Relaxed surfaces of LaAlSi (I41md)

Miller indices refer to the conventional cell with roughly a = 4.3 Å, c = 14.6 Å. A slab's termination, or an adsorbate's site, needn't be the most stable one. Unless it was free, the lattice is the bulk crystal's, which may come from another functional.

A (001) slab (4 Al, 4 La and 4 Si atoms), relaxed in RPBE with the first 4 atoms held:
12
Lattice="4.358 0 0 0 8.716 0 0 0 21.7967" pbc="T T F"
Al 2.179 0 10.282
Al 2.179 4.358 10.282
La 0 2.179 11.515
La 0 6.537 11.515
La 0 4.366 8.038
La 0 8.707 8.038
Si 2.179 6.537 8.832
Si 2.179 2.179 8.851
Si 2.179 0.006 12.802
Si 2.179 4.352 12.802
Al 0 4.969 14.108
Al 0 8.105 14.108

A (001) slab (4 Al, 4 La and 4 Si atoms), relaxed in RPBE with the first 6 atoms held:
12
Lattice="4.358 0 0 0 8.716 0 0 0 21.7967" pbc="T T F"
Al 0 4.969 6.439
Al 0 8.105 6.439
Si 2.179 0.006 7.745
Si 2.179 4.352 7.745
La 0 2.179 9.032
La 0 6.537 9.032
Al 2.179 4.37 10.224
Al 2.179 8.704 10.224
Si 2.179 2.179 11.664
Si 2.179 6.537 11.695
La 0 4.363 12.484
La 0 8.711 12.484

A (001) slab with CO added as an adsorbate (8 Al, 1 C, 8 La, 1 O and 8 Si atoms), relaxed in RPBE with the first 12 atoms held:
26
Lattice="8.716 0 0 0 8.716 0 0 0 21.7967" pbc="T T F"
Al 0 4.969 6.439
Al 4.358 4.969 6.439
Al 0 8.105 6.439
Al 4.358 8.105 6.439
Si 2.179 0.006 7.745
Si 6.537 0.006 7.745
Si 2.179 4.352 7.745
Si 6.537 4.352 7.745
La 0 2.179 9.032
La 4.358 2.179 9.032
La 0 6.537 9.032
La 4.358 6.537 9.032
Al 2.168 0.077 10.168
Al 2.169 4.268 10.195
Al 6.526 0.033 10.301
Al 6.562 4.332 10.272
Si 2.221 6.52 11.308
Si 2.187 2.184 11.674
Si 6.552 2.203 11.729
Si 6.516 6.524 11.667
La 4.297 4.451 12.503
La 0.102 4.596 12.608
La 0.163 8.492 12.626
La 4.12 8.481 12.626
C 2.23 6.946 13.3
O 1.095 6.467 13.919

A (001) slab with CO added as an adsorbate (8 Al, 1 C, 8 La, 1 O and 8 Si atoms), relaxed in RPBE with the first 12 atoms held:
26
Lattice="8.716 0 0 0 8.716 0 0 0 21.7967" pbc="T T F"
Al 0 4.969 6.439
Al 4.358 4.969 6.439
Al 0 8.105 6.439
Al 4.358 8.105 6.439
Si 2.179 0.006 7.745
Si 6.537 0.006 7.745
Si 2.179 4.352 7.745
Si 6.537 4.352 7.745
La 0 2.179 9.032
La 4.358 2.179 9.032
La 0 6.537 9.032
La 4.358 6.537 9.032
Al 2.176 0.102 10.167
Al 2.176 4.256 10.167
Al 6.548 0.034 10.298
Al 6.548 4.324 10.298
Si 2.192 6.537 11.268
Si 2.209 2.179 11.671
Si 6.539 2.179 11.744
Si 6.533 6.537 11.662
La 4.213 4.544 12.545
La 4.213 8.53 12.545
La 0.191 4.619 12.627
La 0.191 8.455 12.627
C 2.252 6.537 13.219
O 1.017 6.537 13.912

A (001) slab (8 Al, 8 La and 8 Si atoms), relaxed in RPBE with the first 12 atoms held:
24
Lattice="8.716 0 0 0 8.716 0 0 0 21.7967" pbc="T T F"
Al 0 4.969 6.439
Al 4.358 4.969 6.439
Al 0 8.105 6.439
Al 4.358 8.105 6.439
Si 2.179 0.006 7.745
Si 6.537 0.006 7.745
Si 2.179 4.352 7.745
Si 6.537 4.352 7.745
La 0 2.179 9.032
La 4.358 2.179 9.032
La 0 6.537 9.032
La 4.358 6.537 9.032
Al 2.179 4.371 10.224
Al 6.538 4.37 10.225
Al 2.179 8.702 10.224
Al 6.537 8.703 10.224
Si 2.18 2.179 11.667
Si 6.537 2.178 11.67
Si 2.18 6.537 11.695
Si 6.538 6.536 11.692
La 0.002 4.364 12.486
La 4.357 4.364 12.487
La 0.002 8.708 12.486
La 4.358 8.708 12.486
